Relaxed structures from a DFT study of these cases:
- (cyclopentadienyl)trimethoxohafnium adsorbed on a full inhibitor layer of (dimethylamino)trimethylsilane (bound by SiMe3(NMe2) → SiC5H14N* + ½ H2; 2.0 per nm²) on bare W(110)
- the reaction HfCp(OMe)3 → C8H13HfO3* + H* (by C-H scission; HfCp(OMe)3 = (cyclopentadienyl)trimethoxohafnium) at a full inhibitor layer of (dimethylamino)trimethylsilane (bound by SiMe3(NMe2) → SiC5H14N* + ½ H2; 2.0 per nm²) on bare W(110)
- the reaction HfCp(OMe)3 → Hf(C5H5)(OMe)2* + OMe* (HfCp(OMe)3 = (cyclopentadienyl)trimethoxohafnium) at a full inhibitor layer of (dimethylamino)trimethylsilane (bound by SiMe3(NMe2) → SiC5H14N* + ½ H2; 2.0 per nm²) on bare W(110)
- the reaction [C5H14NSi]* + HfCp(OMe)3 → OMe* + [C5H14NSi]Hf(C5H5)(OMe)2* (HfCp(OMe)3 = (cyclopentadienyl)trimethoxohafnium) at a full inhibitor layer of (dimethylamino)trimethylsilane (bound by SiMe3(NMe2) → SiC5H14N* + ½ H2; 2.0 per nm²) on bare W(110)
- (cyclopentadienyl)trimethoxohafnium adsorbed on a full inhibitor layer of (dimethylamino)trimethylsilane (bound by SiMe3(NMe2) → SiC5H14N* + ½ H2; 2.0 per nm²), less one molecule per cell, on bare W(110)
- the reaction HfCp(OMe)3 → C8H13HfO3* + H* (by C-H scission; HfCp(OMe)3 = (cyclopentadienyl)trimethoxohafnium) at a full inhibitor layer of (dimethylamino)trimethylsilane (bound by SiMe3(NMe2) → SiC5H14N* + ½ H2; 2.0 per nm²), less one molecule per cell, on bare W(110)

They can include metastable forms and reference structures, such as a clean host or a free molecule. Learned potentials proposed many of the starting structures, and made any amorphous part.

A slab (C23H56HfN3O3Si3W84), relaxed in r2SCAN+rVV10 with the first 42 atoms held:
173
Lattice="12.9382 0 0 -5.9863 11.47 0 0 0 30" pbc="T T F"
W 3.862 0.273 6
W 11.586 0.819 6
W 6.373 1.365 6
W 1.159 1.912 6
W 8.883 2.458 6
W 3.669 3.004 6
W -1.545 3.55 6
W 6.179 4.096 6
W 0.965 4.643 6
W 8.69 5.189 6
W 3.476 5.735 6
W -1.738 6.281 6
W 5.986 6.827 6
W 0.772 7.374 6
W 8.497 7.92 6
W 3.283 8.466 6
W -1.931 9.012 6
W 5.793 9.558 6
W 0.579 10.104 6
W -4.635 10.651 6
W 3.09 11.197 6
W 0 0 8.235
W 7.724 0.546 8.235
W 2.51 1.092 8.235
W 10.235 1.639 8.235
W 5.021 2.185 8.235
W -0.193 2.731 8.235
W 7.531 3.277 8.235
W 2.317 3.823 8.235
W 10.042 4.37 8.235
W 4.828 4.916 8.235
W -0.386 5.462 8.235
W 7.338 6.008 8.235
W 2.124 6.554 8.235
W -3.09 7.101 8.235
W 4.635 7.647 8.235
W -0.579 8.193 8.235
W 7.145 8.739 8.235
W 1.931 9.285 8.235
W -3.283 9.832 8.235
W 4.441 10.378 8.235
W -0.772 10.924 8.235
W 5.805 9.547 10.442
W 3.87 0.27 10.471
W 11.588 0.824 10.47
W 6.37 1.38 10.464
W 1.166 1.917 10.478
W 8.884 2.459 10.487
W 3.665 2.989 10.479
W -1.546 3.55 10.459
W 6.182 4.114 10.477
W 0.957 4.635 10.478
W 8.682 5.183 10.487
W 3.47 5.722 10.467
W -1.744 6.265 10.479
W 5.978 6.828 10.47
W 0.777 7.386 10.476
W 8.488 7.905 10.475
W 3.28 8.471 10.477
W -1.933 9.015 10.464
W 0.585 10.111 10.485
W -4.624 10.668 10.474
W 3.075 11.188 10.471
W 0.031 0.025 12.612
W 10.282 1.652 12.613
W 5.068 2.176 12.608
W 4.782 4.919 12.614
W -0.419 5.485 12.619
W 2.108 6.566 12.622
W -3.114 7.087 12.624
W 4.593 7.668 12.601
W -0.594 8.191 12.623
W 7.133 8.764 12.6
W -3.271 9.808 12.613
W 4.436 10.353 12.608
W -0.735 10.914 12.609
W 7.771 0.512 12.67
W 2.536 1.072 12.74
W -0.177 2.707 12.691
W 7.556 3.259 12.664
W 2.279 3.86 12.661
W 9.992 4.383 12.724
W 7.305 6.057 12.743
W 1.887 9.236 12.807
C 9.434 0.272 14.3
H 4.255 10.899 14.484
C 0.787 3.387 14.607
C 8.935 3.776 14.649
H 7.896 3.293 14.709
H 1.795 3.919 14.708
H 10.002 1.131 14.752
N 2.615 1.16 15.12
H 4.653 1.728 15.06
H 0.142 4.129 15.1
H 5.085 5.82 15.149
N 7.187 6.084 15.129
H 6.567 11.317 15.091
H 9.529 3.025 15.186
H -2.72 7.22 15.233
N 1.923 9.353 15.195
H 6.19 7.935 15.337
H 7.958 8.057 15.298
H -3.963 10.602 15.33
H 3.552 3.054 15.444
H 6.011 4.322 15.38
H 2.598 7.359 15.409
H 0.29 8.035 15.419
H 3.883 8.572 15.44
H -0.158 9.739 15.394
H -2.219 10.881 15.383
H 6.063 0.51 15.548
C 3.738 1.994 15.609
C 5.975 5.384 15.63
Si 1.058 1.895 15.691
Si 8.675 5.248 15.748
C 7.121 7.462 15.67
Si 2.377 11.052 15.67
C -3.187 11.278 15.698
C 2.865 8.356 15.771
C 0.586 9.032 15.756
C -0.233 0.562 15.912
C -2.874 6.47 16.019
H 11.743 1.05 16.089
H -1.933 5.914 16.089
H 0.721 6.043 16.145
C 6.893 0.562 16.246
H 7.189 1.614 16.318
H 3.916 1.815 16.675
H 5.873 5.504 16.714
H 7.132 7.449 16.769
H -3.217 11.313 16.798
H -5.975 11.45 16.809
H 2.821 8.354 16.866
H 0.613 9.044 16.856
H -3.035 6.999 16.966
H 4.434 10.483 17.009
H 6.571 0.224 17.236
C 0.786 5.889 17.228
C 3.467 10.949 17.202
C 1.349 2.436 17.48
H 7.562 3.822 17.507
C 8.301 4.626 17.492
H 0.22 4.983 17.473
H 9.64 0.499 17.556
H 2.018 3.294 17.561
O 2.121 5.763 17.615
H 0.306 6.742 17.724
H 0.387 2.71 17.926
H 9.228 4.233 17.924
H 2.982 10.405 18.017
H 1.756 1.618 18.084
H 5.684 2.451 18.096
H 5.641 8.865 18.053
H 7.944 5.418 18.157
O 4.533 4.088 18.537
O 4.666 7.153 18.612
C 5.097 2.872 18.919
C 5.465 8.245 18.938
Hf 3.491 5.66 18.969
H 4.32 2.142 19.184
H 6.439 7.919 19.324
H 4.988 8.877 19.698
H 5.764 2.993 19.781
H 0.606 5.179 20.147
C 1.579 5.378 20.571
H 1.65 7.606 20.631
H 2.435 3.339 20.818
C 2.133 6.658 20.817
C 2.543 4.409 20.923
C 3.437 6.476 21.34
C 3.693 5.088 21.4
H 4.125 7.261 21.616
H 4.611 4.625 21.73

A slab (C23H56HfN3O3Si3W84), relaxed in r2SCAN+rVV10 with the first 42 atoms held:
173
Lattice="12.9382 0 0 -5.9863 11.47 0 0 0 30" pbc="T T F"
W 3.862 0.273 6
W 11.586 0.819 6
W 6.373 1.365 6
W 1.159 1.912 6
W 8.883 2.458 6
W 3.669 3.004 6
W -1.545 3.55 6
W 6.179 4.096 6
W 0.965 4.643 6
W 8.69 5.189 6
W 3.476 5.735 6
W -1.738 6.281 6
W 5.986 6.827 6
W 0.772 7.374 6
W 8.497 7.92 6
W 3.283 8.466 6
W -1.931 9.012 6
W 5.793 9.558 6
W 0.579 10.104 6
W -4.635 10.651 6
W 3.09 11.197 6
W 0 0 8.235
W 7.724 0.546 8.235
W 2.51 1.092 8.235
W 10.235 1.639 8.235
W 5.021 2.185 8.235
W -0.193 2.731 8.235
W 7.531 3.277 8.235
W 2.317 3.823 8.235
W 10.042 4.37 8.235
W 4.828 4.916 8.235
W -0.386 5.462 8.235
W 7.338 6.008 8.235
W 2.124 6.554 8.235
W -3.09 7.101 8.235
W 4.635 7.647 8.235
W -0.579 8.193 8.235
W 7.145 8.739 8.235
W 1.931 9.285 8.235
W -3.283 9.832 8.235
W 4.441 10.378 8.235
W -0.772 10.924 8.235
W 5.805 9.547 10.443
W 3.868 0.269 10.474
W 11.585 0.824 10.468
W 6.368 1.378 10.463
W 1.167 1.917 10.476
W 8.882 2.459 10.485
W 3.668 2.986 10.471
W -1.542 3.552 10.464
W 6.184 4.115 10.474
W 0.957 4.64 10.473
W 8.684 5.184 10.488
W 3.473 5.725 10.463
W -1.744 6.266 10.481
W 5.981 6.83 10.47
W 0.775 7.386 10.48
W 8.489 7.906 10.476
W 3.28 8.471 10.477
W -1.932 9.015 10.468
W 0.583 10.11 10.487
W -4.623 10.668 10.476
W 3.072 11.185 10.471
W 0.025 0.029 12.608
W 10.272 1.651 12.611
W 5.058 2.177 12.601
W 2.293 3.864 12.632
W 4.789 4.921 12.61
W -0.404 5.469 12.642
W 2.125 6.577 12.62
W -3.109 7.085 12.623
W 4.6 7.669 12.603
W -0.588 8.185 12.626
W 7.135 8.767 12.603
W -3.273 9.818 12.615
W 4.439 10.359 12.611
W -0.744 10.914 12.62
W 7.763 0.508 12.665
W -0.184 2.708 12.676
W 7.553 3.259 12.662
W 9.991 4.379 12.726
W 7.305 6.057 12.745
W 2.514 1.083 12.759
W 1.893 9.231 12.815
C 9.4 0.282 14.303
C 0.753 3.577 14.523
H 4.206 10.905 14.502
C 8.944 3.773 14.647
H 1.806 4.038 14.618
H 7.903 3.296 14.708
H 9.957 1.133 14.772
H 0.175 4.381 15.02
N 2.512 1.273 15.136
H 4.582 1.703 15.098
N 7.19 6.07 15.129
H 12.388 0.123 15.237
H 9.536 3.022 15.187
H 5.093 5.783 15.154
H -2.74 7.255 15.201
N 1.994 9.32 15.193
H 7.934 8.054 15.292
H 3.566 3.111 15.412
H 6.034 4.297 15.383
H 2.892 7.421 15.418
H 6.168 7.903 15.362
H 4.037 8.77 15.404
H -0.124 9.399 15.394
H -4.199 10.767 15.414
H 5.847 0.176 15.504
H -2.442 10.93 15.461
C 3.68 2.048 15.62
C 5.989 5.358 15.636
H 0.591 7.794 15.563
Si 2.284 11.06 15.637
Si 0.989 2.116 15.675
Si 8.693 5.254 15.733
C 7.112 7.445 15.676
C 3.057 8.447 15.761
C 0.725 8.852 15.804
C -3.382 11.401 15.762
C -0.359 0.867 16.018
C -2.876 6.502 15.987
C 6.689 0.439 16.14
H 6.824 1.521 16.053
H -1.924 5.967 16.056
H 11.646 1.418 16.172
H 3.822 1.895 16.695
H 5.883 5.479 16.719
H 7.142 7.428 16.774
H 2.578 0.009 16.86
H -3.044 7.032 16.933
H 3.033 8.46 16.855
H 0.758 8.967 16.897
H -0.128 0.341 16.951
H 0.329 5.73 16.96
H 4.322 10.749 17.09
H 6.453 0.197 17.182
C 3.3 11.106 17.223
C 1.332 2.792 17.406
H 2.037 3.626 17.421
H 7.684 3.773 17.506
C 8.356 4.633 17.487
H 9.341 0.678 17.556
H 0.385 3.147 17.824
H 5.723 9.09 17.775
H 5.559 2.878 17.85
H 9.309 4.318 17.926
C 0.573 6.114 17.957
H 2.836 10.53 18.029
H 1.705 2.012 18.077
H 7.936 5.404 18.141
O 1.956 6.207 18.111
H 0.099 7.095 18.063
O 4.444 4.441 18.562
O 4.72 7.485 18.559
H 0.132 5.436 18.699
C 5.55 8.589 18.734
C 5.067 3.213 18.769
H 4.337 2.445 19.059
H 6.525 8.29 19.138
Hf 3.567 6.055 19.163
H 5.103 9.321 19.417
H 5.831 3.279 19.554
H 1.192 7.143 20.93
H 1.567 4.487 21.028
C 2.127 6.644 21.133
C 2.325 5.241 21.18
C 3.375 7.269 21.348
H 3.562 8.332 21.345
C 3.695 5.004 21.439
H 4.166 4.036 21.515
C 4.348 6.254 21.534
H 5.403 6.411 21.704

A slab (C23H56HfN3O3Si3W84), relaxed in r2SCAN+rVV10 with the first 42 atoms held:
173
Lattice="12.9382 0 0 -5.9863 11.47 0 0 0 30" pbc="T T F"
W 3.862 0.273 6
W 11.586 0.819 6
W 6.373 1.365 6
W 1.159 1.912 6
W 8.883 2.458 6
W 3.669 3.004 6
W -1.545 3.55 6
W 6.179 4.096 6
W 0.965 4.643 6
W 8.69 5.189 6
W 3.476 5.735 6
W -1.738 6.281 6
W 5.986 6.827 6
W 0.772 7.374 6
W 8.497 7.92 6
W 3.283 8.466 6
W -1.931 9.012 6
W 5.793 9.558 6
W 0.579 10.104 6
W -4.635 10.651 6
W 3.09 11.197 6
W 0 0 8.235
W 7.724 0.546 8.235
W 2.51 1.092 8.235
W 10.235 1.639 8.235
W 5.021 2.185 8.235
W -0.193 2.731 8.235
W 7.531 3.277 8.235
W 2.317 3.823 8.235
W 10.042 4.37 8.235
W 4.828 4.916 8.235
W -0.386 5.462 8.235
W 7.338 6.008 8.235
W 2.124 6.554 8.235
W -3.09 7.101 8.235
W 4.635 7.647 8.235
W -0.579 8.193 8.235
W 7.145 8.739 8.235
W 1.931 9.285 8.235
W -3.283 9.832 8.235
W 4.441 10.378 8.235
W -0.772 10.924 8.235
W 5.799 9.554 10.44
W 3.87 0.268 10.471
W 11.598 0.842 10.484
W 6.368 1.376 10.455
W 1.174 1.917 10.484
W 8.883 2.465 10.48
W 3.666 2.98 10.469
W -1.546 3.554 10.451
W 6.182 4.117 10.473
W 0.955 4.624 10.488
W 8.678 5.187 10.482
W 3.468 5.723 10.474
W -1.747 6.262 10.471
W 5.975 6.832 10.461
W 0.776 7.388 10.481
W 8.487 7.909 10.472
W 3.269 8.461 10.494
W -1.934 9.018 10.465
W 0.59 10.105 10.486
W -4.622 10.674 10.477
W 3.079 11.187 10.464
W 0.025 0.009 12.607
W 10.256 1.654 12.591
W 5.064 2.16 12.591
W 4.829 4.91 12.589
W -0.462 5.438 12.589
W -3.118 7.092 12.613
W 4.613 7.676 12.617
W -0.593 8.178 12.609
W 7.128 8.752 12.581
W -3.27 9.816 12.608
W 4.413 10.368 12.601
W -0.732 10.904 12.604
W 7.762 0.516 12.652
W 7.559 3.258 12.656
W 2.289 3.827 12.656
W 9.977 4.385 12.72
W 7.308 6.054 12.742
W 2.124 6.499 12.736
W 2.515 1.108 12.777
W -0.219 2.708 12.833
W 1.86 9.237 12.846
H 2.973 7.803 13.751
C 9.415 0.333 14.311
H 1.805 4.091 14.52
H 4.122 10.895 14.525
C 8.959 3.755 14.643
C 1.867 5.253 14.613
H 10.032 1.159 14.748
H 7.917 3.287 14.704
H 6.59 10.599 14.833
H 0.828 5.409 14.973
N 2.444 0.961 15.145
C -0.199 2.586 15.064
H 5.113 5.722 15.123
N 7.206 6.039 15.121
H -3.636 10.304 15.115
H 4.301 1.992 15.2
H 9.546 3.002 15.185
H -2.768 7.251 15.236
H 5.884 0.72 15.3
H 6.072 4.239 15.303
H 7.904 8.031 15.326
N 1.849 9.577 15.287
H -2.01 10.993 15.303
H -1.225 2.443 15.44
H 6.139 7.845 15.377
H -0.256 9.813 15.36
H 0.104 3.564 15.457
H 0.312 8.157 15.499
C 6.012 5.29 15.588
C -3.055 11.106 15.59
C 3.355 1.968 15.748
H 2.928 2.966 15.695
Si 8.704 5.227 15.743
O 2.723 5.444 15.729
C 7.09 7.402 15.692
H 2.634 7.676 15.738
H 3.848 8.948 15.671
Si 2.211 11.313 15.654
Si 0.768 1.23 15.838
C 0.518 9.189 15.8
C 6.788 11.081 15.807
H -1.904 5.923 15.982
C -2.855 6.464 15.995
C 2.829 8.716 15.99
C 6.65 0.796 16.067
H 6.897 1.856 16.17
H 5.808 11.283 16.248
H 7.286 10.33 16.426
H 5.902 5.372 16.674
H -3.136 10.994 16.682
H 3.559 1.721 16.794
H 7.108 7.37 16.791
H 0.478 9.264 16.899
H 6.259 0.443 17.028
H -2.969 6.945 16.974
H 0.132 6.82 17.129
H 2.752 8.851 17.072
H 4.091 10.884 17.317
C 3.143 11.421 17.292
H 9.337 1.009 17.488
H 7.649 3.765 17.511
C 8.356 4.597 17.489
H 0.138 4.198 17.636
C 1.051 1.514 17.687
Hf 3.008 5.558 17.651
H 1.659 2.394 17.897
H 9.301 4.243 17.915
O 4.314 6.957 17.94
H 5.258 8.776 17.857
C 0.626 6.345 17.962
O 4.028 3.978 18.079
H 2.531 11.058 18.124
H 1.525 0.656 18.174
H 0.078 1.659 18.167
C 0.629 4.955 18.23
H 7.978 5.378 18.155
H 5.206 2.329 18.367
C 4.858 8.06 18.586
C 4.621 3.058 18.939
C 1.393 6.986 18.96
H 1.597 8.045 19.026
H 5.678 7.759 19.249
H 4.108 8.585 19.194
C 1.394 4.74 19.4
H 3.866 2.509 19.516
H 5.299 3.556 19.643
C 1.873 5.992 19.849
H 1.601 3.781 19.853
H 2.505 6.161 20.708

A slab (C23H56HfN3O3Si3W84), relaxed in r2SCAN+rVV10 with the first 42 atoms held:
173
Lattice="12.9382 0 0 -5.9863 11.47 0 0 0 30" pbc="T T F"
W 3.862 0.273 6
W 11.586 0.819 6
W 6.373 1.365 6
W 1.159 1.912 6
W 8.883 2.458 6
W 3.669 3.004 6
W -1.545 3.55 6
W 6.179 4.096 6
W 0.965 4.643 6
W 8.69 5.189 6
W 3.476 5.735 6
W -1.738 6.281 6
W 5.986 6.827 6
W 0.772 7.374 6
W 8.497 7.92 6
W 3.283 8.466 6
W -1.931 9.012 6
W 5.793 9.558 6
W 0.579 10.104 6
W -4.635 10.651 6
W 3.09 11.197 6
W 0 0 8.235
W 7.724 0.546 8.235
W 2.51 1.092 8.235
W 10.235 1.639 8.235
W 5.021 2.185 8.235
W -0.193 2.731 8.235
W 7.531 3.277 8.235
W 2.317 3.823 8.235
W 10.042 4.37 8.235
W 4.828 4.916 8.235
W -0.386 5.462 8.235
W 7.338 6.008 8.235
W 2.124 6.554 8.235
W -3.09 7.101 8.235
W 4.635 7.647 8.235
W -0.579 8.193 8.235
W 7.145 8.739 8.235
W 1.931 9.285 8.235
W -3.283 9.832 8.235
W 4.441 10.378 8.235
W -0.772 10.924 8.235
W -1.539 3.559 10.444
W 3.864 0.267 10.47
W 11.589 0.818 10.474
W 6.364 1.375 10.455
W 1.165 1.903 10.49
W 8.876 2.469 10.473
W 3.664 2.985 10.467
W 6.182 4.118 10.475
W 0.964 4.639 10.484
W 8.683 5.189 10.484
W 3.471 5.727 10.486
W -1.741 6.264 10.472
W 5.977 6.835 10.471
W 0.781 7.384 10.488
W 8.487 7.906 10.476
W 3.27 8.46 10.497
W -1.933 9.01 10.46
W 5.81 9.56 10.456
W 0.583 10.099 10.481
W -4.622 10.66 10.475
W 3.072 11.183 10.458
W 10.216 1.664 12.541
W 7.746 0.514 12.649
W 5.062 2.167 12.594
W 4.832 4.883 12.601
W -0.437 5.422 12.604
W -3.106 7.093 12.616
W 4.603 7.684 12.623
W -0.576 8.172 12.609
W 7.117 8.767 12.605
W -3.291 9.808 12.597
W 4.411 10.364 12.618
W -0.738 10.9 12.595
W -0.011 0.035 12.715
W -0.216 2.712 12.664
W 7.56 3.265 12.658
W 2.274 3.793 12.67
W 9.991 4.375 12.725
W 7.325 6.048 12.748
W 2.559 1.082 12.751
W 2.108 6.493 12.775
W 1.877 9.22 12.814
H 3.859 6.357 13.716
C 9.4 0.34 14.261
H 1.731 4.016 14.539
H 4.228 10.981 14.482
C -0.242 1.319 14.624
H 9.932 1.224 14.69
H -0.186 2.455 14.713
H 7.979 3.245 14.714
C 9.007 3.744 14.653
C 1.768 5.182 14.656
H 0.716 5.306 14.988
H 11.736 1.087 15.102
N 7.223 5.977 15.141
H -3.148 10.149 15.135
H -1.609 11.038 15.092
N 2.684 0.808 15.15
H 4.452 1.968 15.173
H 9.621 3.005 15.184
H 5.14 5.615 15.228
H -2.742 7.249 15.193
N 1.94 9.502 15.227
H 6.134 4.152 15.344
H 7.889 7.97 15.316
H 6.069 0.797 15.441
H 6.129 7.759 15.419
H -0.159 9.725 15.371
H 2.75 7.582 15.521
H 0.428 8.071 15.52
H 3.95 8.867 15.52
C -2.614 11.028 15.521
H 3.01 2.868 15.604
C 6.064 5.198 15.645
C 3.502 1.908 15.717
Si 8.75 5.214 15.747
C 7.095 7.335 15.709
H 7.137 9.927 15.686
Si 2.33 11.217 15.659
O 2.591 5.381 15.793
C 2.942 8.602 15.846
C 0.632 9.111 15.793
Si 1.01 0.778 15.859
H -1.875 5.973 16.022
C -2.839 6.491 15.981
C 6.835 0.729 16.207
H 7.17 1.748 16.424
C -5.476 10.569 16.504
H -2.526 10.927 16.615
H 5.994 5.269 16.735
H 3.716 1.73 16.776
H 7.148 7.314 16.807
H -2.996 7.011 16.933
H 2.884 8.661 16.938
H 0.634 9.21 16.891
H 4.396 10.753 17.024
H 6.417 0.309 17.128
H 1.319 2.915 17.112
H -4.714 10.05 17.088
H 6.604 10.737 17.163
C 3.436 11.246 17.186
H 9.621 0.826 17.427
C 1.034 1.895 17.364
H 0.191 7.119 17.429
C 8.445 4.602 17.509
H 7.744 3.766 17.559
Hf 2.961 5.534 17.695
H 0.03 1.919 17.8
H -0.051 4.492 17.756
H 5.297 8.68 17.816
H 9.399 4.26 17.923
O 4.342 6.868 17.92
H 1.725 1.541 18.135
O 3.956 3.931 18.1
H 2.966 10.796 18.065
H 8.074 5.39 18.171
C 0.682 6.541 18.194
C 0.556 5.144 18.365
H 5.142 2.301 18.463
C 4.967 7.937 18.551
C 4.626 3.107 18.999
H 5.851 7.597 19.105
C 1.564 7.027 19.184
H 1.881 8.052 19.306
H 4.295 8.438 19.261
C 1.357 4.763 19.467
H 5.378 3.667 19.568
H 3.928 2.647 19.713
H 1.491 3.757 19.834
C 1.984 5.927 19.973
H 2.676 5.967 20.802

A slab (C15H42N3Si3W84), relaxed in r2SCAN+rVV10 with the first 42 atoms held:
147
Lattice="12.9382 0 0 -5.9863 11.47 0 0 0 25" pbc="T T F"
W 3.862 0.273 6
W 11.586 0.819 6
W 6.373 1.365 6
W 1.159 1.912 6
W 8.883 2.458 6
W 3.669 3.004 6
W -1.545 3.55 6
W 6.179 4.096 6
W 0.965 4.643 6
W 8.69 5.189 6
W 3.476 5.735 6
W -1.738 6.281 6
W 5.986 6.827 6
W 0.772 7.374 6
W 8.497 7.92 6
W 3.283 8.466 6
W -1.931 9.012 6
W 5.793 9.558 6
W 0.579 10.104 6
W -4.635 10.651 6
W 3.09 11.197 6
W 0 0 8.235
W 7.724 0.546 8.235
W 2.51 1.092 8.235
W 10.235 1.639 8.235
W 5.021 2.185 8.235
W -0.193 2.731 8.235
W 7.531 3.277 8.235
W 2.317 3.823 8.235
W 10.042 4.37 8.235
W 4.828 4.916 8.235
W -0.386 5.462 8.235
W 7.338 6.008 8.235
W 2.124 6.554 8.235
W -3.09 7.101 8.235
W 4.635 7.647 8.235
W -0.579 8.193 8.235
W 7.145 8.739 8.235
W 1.931 9.285 8.235
W -3.283 9.832 8.235
W 4.441 10.378 8.235
W -0.772 10.924 8.235
W 3.867 0.271 10.473
W 11.589 0.82 10.48
W 6.368 1.374 10.458
W 1.159 1.898 10.492
W 8.883 2.465 10.482
W 3.662 2.989 10.466
W -1.537 3.559 10.46
W 6.186 4.114 10.47
W 0.957 4.632 10.475
W 8.684 5.188 10.487
W 3.475 5.731 10.462
W -1.746 6.267 10.472
W 5.98 6.833 10.472
W 0.777 7.381 10.484
W 8.485 7.907 10.474
W 3.279 8.468 10.482
W -1.933 9.01 10.459
W 5.813 9.561 10.457
W 0.582 10.104 10.487
W -4.621 10.662 10.474
W 3.072 11.182 10.463
W 10.219 1.656 12.56
W 5.076 2.174 12.594
W 2.311 3.813 12.614
W 4.799 4.912 12.599
W -0.403 5.43 12.637
W 2.116 6.537 12.624
W -3.107 7.086 12.618
W 4.599 7.668 12.605
W -0.593 8.175 12.615
W 7.127 8.777 12.61
W -3.29 9.817 12.594
W 4.423 10.357 12.616
W -0.741 10.905 12.612
W 0.006 0.038 12.722
W 7.751 0.499 12.666
W -0.182 2.734 12.684
W 7.557 3.267 12.662
W 9.998 4.382 12.732
W 7.303 6.052 12.746
W 2.57 1.09 12.76
W 1.88 9.217 12.812
C 9.405 0.269 14.294
H 4.287 10.952 14.473
C -0.213 1.299 14.622
H 9.9 1.164 14.747
H -0.305 2.437 14.701
H 7.942 3.267 14.719
C 8.966 3.775 14.656
H 11.786 0.971 15.088
H 5.086 5.716 15.14
N 7.175 6.038 15.142
H -1.499 11.293 15.147
N 2.753 1.007 15.18
H 4.511 2.184 15.174
H 9.581 3.039 15.192
H -2.788 7.27 15.18
N 1.92 9.318 15.217
H 6.148 7.873 15.336
H 7.912 8.011 15.311
H -2.999 10.36 15.295
H 3.029 3.102 15.442
H 6.049 4.246 15.379
H 2.553 7.315 15.416
H 3.869 8.495 15.414
H -0.164 9.671 15.425
H 0.318 7.973 15.499
H 6.27 0.854 15.555
C 5.983 5.305 15.63
C -2.489 11.273 15.611
C 3.534 2.165 15.677
Si 8.695 5.249 15.749
C 7.079 7.412 15.68
Si 2.404 11.013 15.69
C 2.857 8.304 15.771
C 0.594 8.988 15.801
Si 1.078 0.975 15.897
H 7.644 10.006 15.936
H -1.932 6.013 16.047
C -2.897 6.525 15.979
C 6.994 0.598 16.324
H 7.452 1.533 16.668
H 5.868 5.422 16.715
C -5.245 10.79 16.692
H -2.362 11.255 16.705
H 3.706 2.09 16.759
H 1.108 3.29 16.849
H 7.086 7.411 16.781
H -3.07 7.068 16.916
H 2.839 8.313 16.868
H 0.629 9.034 16.899
H 4.474 10.297 16.929
H 6.492 0.14 17.18
C 0.975 2.28 17.241
H 6.714 10.85 17.176
C 3.579 10.879 17.156
H 9.884 0.421 17.426
H 7.634 3.826 17.544
C 8.366 4.635 17.503
H -4.514 10.507 17.452
H -0.029 2.227 17.674
H 9.305 4.251 17.914
H 3.105 10.443 18.04
H 1.689 2.13 18.055
H 8.028 5.432 18.173
